Relaxed surfaces of MgHf3N (Cmcm)

Miller indices refer to the conventional cell with roughly a = 3.3 Å, b = 11.9 Å, c = 9.2 Å. A slab's termination, or an adsorbate's site, needn't be the most stable one. Unless it was free, the lattice is the bulk crystal's, which may come from another functional.

A (010) slab (12 Hf, 4 Mg and 4 N atoms), relaxed in RPBE:
20
Lattice="3.2945 0 0 0 9.3191 0 0 0 26.9146" pbc="T T F"
Mg 0 6.989 7.485
Hf 0 0.444 9.067
Hf 0 4.215 9.067
Hf 1.647 6.989 10.042
N 1.647 0.02 10.448
N 1.647 4.639 10.448
Hf 1.647 2.33 10.913
Hf 0 4.949 11.921
Hf 0 9.03 11.921
Mg 0 2.33 13.46
Mg 1.647 6.989 13.455
Hf 1.647 0.289 14.994
Hf 1.647 4.37 14.994
Hf 0 6.989 16.002
N 0 4.68 16.467
N 0 9.299 16.467
Hf 0 2.33 16.873
Hf 1.647 5.104 17.847
Hf 1.647 8.875 17.847
Mg 1.647 2.33 19.43

A (010) slab with H added as an adsorbate (1 H, 24 Hf, 8 Mg and 8 N atoms), relaxed in RPBE with the first 22 atoms held:
41
Lattice="6.589 0 0 0 9.3191 0 0 0 26.9146" pbc="T T F"
Mg 0 6.989 6.235
Mg 3.295 6.989 6.235
Hf 0 0.444 7.817
Hf 3.295 0.444 7.817
Hf 0 4.215 7.817
Hf 3.295 4.215 7.817
Hf 1.647 6.989 8.792
Hf 4.942 6.989 8.792
N 1.647 0.02 9.198
N 4.942 0.02 9.198
N 1.647 4.639 9.198
N 4.942 4.639 9.198
Hf 1.647 2.33 9.663
Hf 4.942 2.33 9.663
Hf 0 4.949 10.671
Hf 3.295 4.949 10.671
Hf 0 9.03 10.671
Hf 3.295 9.03 10.671
Mg 0 2.33 12.21
Mg 3.295 2.33 12.21
Mg 1.647 6.989 12.205
Mg 4.942 6.989 12.205
Hf 1.651 4.377 13.727
Hf 4.938 4.377 13.727
Hf 1.647 0.286 13.763
Hf 4.942 0.286 13.763
Hf 0 6.984 14.726
Hf 3.295 7.019 14.772
N 0 4.686 15.205
N 3.295 4.68 15.192
N 0 9.305 15.23
N 3.295 9.289 15.241
Hf 0 2.359 15.592
Hf 3.295 2.294 15.65
Hf 1.659 5.089 16.58
Hf 4.93 5.089 16.58
Hf 1.575 8.867 16.66
Hf 5.014 8.867 16.66
H 0 8.703 17.932
Mg 1.659 2.407 18.18
Mg 4.93 2.407 18.18

A (010) slab with H added as an adsorbate (1 H, 24 Hf, 8 Mg and 8 N atoms), relaxed in RPBE with the first 22 atoms held:
41
Lattice="6.589 0 0 0 9.3191 0 0 0 26.9146" pbc="T T F"
Mg 0 6.989 6.235
Mg 3.295 6.989 6.235
Hf 0 0.444 7.817
Hf 3.295 0.444 7.817
Hf 0 4.215 7.817
Hf 3.295 4.215 7.817
Hf 1.647 6.989 8.792
Hf 4.942 6.989 8.792
N 1.647 0.02 9.198
N 4.942 0.02 9.198
N 1.647 4.639 9.198
N 4.942 4.639 9.198
Hf 1.647 2.33 9.663
Hf 4.942 2.33 9.663
Hf 0 4.949 10.671
Hf 3.295 4.949 10.671
Hf 0 9.03 10.671
Hf 3.295 9.03 10.671
Mg 0 2.33 12.21
Mg 3.295 2.33 12.21
Mg 1.647 6.989 12.205
Mg 4.942 6.989 12.205
Hf 1.651 0.276 13.724
Hf 4.938 0.276 13.724
Hf 1.639 4.386 13.73
Hf 4.95 4.386 13.73
Hf 0 6.994 14.818
Hf 3.295 6.991 14.789
N 0 0.023 15.165
N 0 4.674 15.225
N 3.295 4.663 15.186
N 3.295 9.299 15.21
Hf 0 2.336 15.61
Hf 3.295 2.319 15.614
Hf 1.685 5.021 16.599
Hf 4.904 5.021 16.599
Hf 1.623 8.918 16.593
Hf 4.966 8.918 16.593
H 0 7.489 16.973
Mg 1.646 2.31 18.189
Mg 4.943 2.31 18.189

A (010) slab with H added as an adsorbate (1 H, 24 Hf, 8 Mg and 8 N atoms), relaxed in RPBE with the first 22 atoms held:
41
Lattice="6.589 0 0 0 9.3191 0 0 0 26.9146" pbc="T T F"
Mg 0 6.989 6.235
Mg 3.295 6.989 6.235
Hf 0 0.444 7.817
Hf 3.295 0.444 7.817
Hf 0 4.215 7.817
Hf 3.295 4.215 7.817
Hf 1.647 6.989 8.792
Hf 4.942 6.989 8.792
N 1.647 0.02 9.198
N 4.942 0.02 9.198
N 1.647 4.639 9.198
N 4.942 4.639 9.198
Hf 1.647 2.33 9.663
Hf 4.942 2.33 9.663
Hf 0 4.949 10.671
Hf 3.295 4.949 10.671
Hf 0 9.03 10.671
Hf 3.295 9.03 10.671
Mg 0 2.33 12.21
Mg 3.295 2.33 12.21
Mg 1.647 6.989 12.205
Mg 4.942 6.989 12.205
Hf 1.644 0.277 13.737
Hf 4.945 0.277 13.737
Hf 1.644 4.382 13.737
Hf 4.945 4.382 13.737
Hf 0 6.989 14.781
Hf 3.295 6.989 14.767
N 0 4.672 15.211
N 3.295 4.678 15.212
N 0 9.307 15.211
N 3.295 9.301 15.212
Hf 0 2.33 15.62
Hf 3.295 2.33 15.621
Hf 1.658 5.078 16.598
Hf 4.931 5.078 16.598
Hf 1.658 8.9 16.598
Hf 4.931 8.9 16.598
H 0 6.989 16.929
Mg 1.649 2.33 18.185
Mg 4.94 2.33 18.185

A (010) slab with N added as an adsorbate (24 Hf, 8 Mg and 9 N atoms), relaxed in RPBE with the first 22 atoms held:
41
Lattice="6.589 0 0 0 9.3191 0 0 0 26.9146" pbc="T T F"
Mg 0 6.989 6.235
Mg 3.295 6.989 6.235
Hf 0 0.444 7.817
Hf 3.295 0.444 7.817
Hf 0 4.215 7.817
Hf 3.295 4.215 7.817
Hf 1.647 6.989 8.792
Hf 4.942 6.989 8.792
N 1.647 0.02 9.198
N 4.942 0.02 9.198
N 1.647 4.639 9.198
N 4.942 4.639 9.198
Hf 1.647 2.33 9.663
Hf 4.942 2.33 9.663
Hf 0 4.949 10.671
Hf 3.295 4.949 10.671
Hf 0 9.03 10.671
Hf 3.295 9.03 10.671
Mg 0 2.33 12.21
Mg 3.295 2.33 12.21
Mg 1.647 6.989 12.205
Mg 4.942 6.989 12.205
Hf 1.657 0.297 13.787
Hf 4.932 0.297 13.786
Hf 1.657 4.362 13.787
Hf 4.932 4.363 13.786
Hf 0 6.989 14.636
Hf 3.295 6.989 14.711
N 0 4.682 15.226
N 0 9.296 15.226
N 3.295 4.714 15.284
N 3.294 9.264 15.285
Hf 0.001 2.33 15.655
Hf 3.296 2.33 15.664
Hf 1.58 5.315 16.629
Hf 5.01 5.314 16.629
Hf 1.581 8.665 16.63
Hf 5.009 8.665 16.629
N 0.001 6.989 17.022
Mg 1.658 2.331 18.177
Mg 4.932 2.33 18.176

A (010) slab with O added as an adsorbate (24 Hf, 8 Mg, 8 N and 1 O atoms), relaxed in RPBE with the first 22 atoms held:
41
Lattice="6.589 0 0 0 9.3191 0 0 0 26.9146" pbc="T T F"
Mg 0 6.989 6.235
Mg 3.295 6.989 6.235
Hf 0 0.444 7.817
Hf 3.295 0.444 7.817
Hf 0 4.215 7.817
Hf 3.295 4.215 7.817
Hf 1.647 6.989 8.792
Hf 4.942 6.989 8.792
N 1.647 0.02 9.198
N 4.942 0.02 9.198
N 1.647 4.639 9.198
N 4.942 4.639 9.198
Hf 1.647 2.33 9.663
Hf 4.942 2.33 9.663
Hf 0 4.949 10.671
Hf 3.295 4.949 10.671
Hf 0 9.03 10.671
Hf 3.295 9.03 10.671
Mg 0 2.33 12.21
Mg 3.295 2.33 12.21
Mg 1.647 6.989 12.205
Mg 4.942 6.989 12.205
Hf 1.649 0.289 13.773
Hf 4.94 0.289 13.773
Hf 1.649 4.371 13.773
Hf 4.94 4.371 13.773
Hf 0 6.989 14.679
Hf 3.295 6.989 14.713
N 0 4.697 15.237
N 0 9.282 15.237
N 3.295 4.696 15.268
N 3.295 9.283 15.268
Hf 3.295 2.33 15.65
Hf 0 2.33 15.658
Hf 1.634 5.222 16.612
Hf 4.955 5.222 16.612
Hf 1.634 8.756 16.612
Hf 4.955 8.756 16.612
O 0 6.989 17.001
Mg 1.646 2.33 18.184
Mg 4.943 2.33 18.184

A (010) slab with O added as an adsorbate (24 Hf, 8 Mg, 8 N and 1 O atoms), relaxed in RPBE with the first 22 atoms held:
41
Lattice="6.589 0 0 0 9.3191 0 0 0 26.9146" pbc="T T F"
Mg 0 6.989 6.235
Mg 3.295 6.989 6.235
Hf 0 0.444 7.817
Hf 3.295 0.444 7.817
Hf 0 4.215 7.817
Hf 3.295 4.215 7.817
Hf 1.647 6.989 8.792
Hf 4.942 6.989 8.792
N 1.647 0.02 9.198
N 4.942 0.02 9.198
N 1.647 4.639 9.198
N 4.942 4.639 9.198
Hf 1.647 2.33 9.663
Hf 4.942 2.33 9.663
Hf 0 4.949 10.671
Hf 3.295 4.949 10.671
Hf 0 9.03 10.671
Hf 3.295 9.03 10.671
Mg 0 2.33 12.21
Mg 3.295 2.33 12.21
Mg 1.647 6.989 12.205
Mg 4.942 6.989 12.205
Hf 1.657 0.278 13.729
Hf 4.932 0.278 13.729
Hf 1.653 4.378 13.737
Hf 4.936 4.378 13.737
Hf 0 6.97 14.781
Hf 3.295 6.988 14.778
N 0 9.267 15.146
N 0 4.638 15.207
N 3.295 4.671 15.217
N 3.295 9.268 15.236
Hf 0 2.317 15.588
Hf 3.295 2.302 15.617
Hf 1.633 5.065 16.609
Hf 4.956 5.065 16.609
Hf 1.598 8.964 16.63
Hf 4.991 8.964 16.63
O 0 0.799 17.722
Mg 1.624 2.294 18.179
Mg 4.965 2.294 18.179
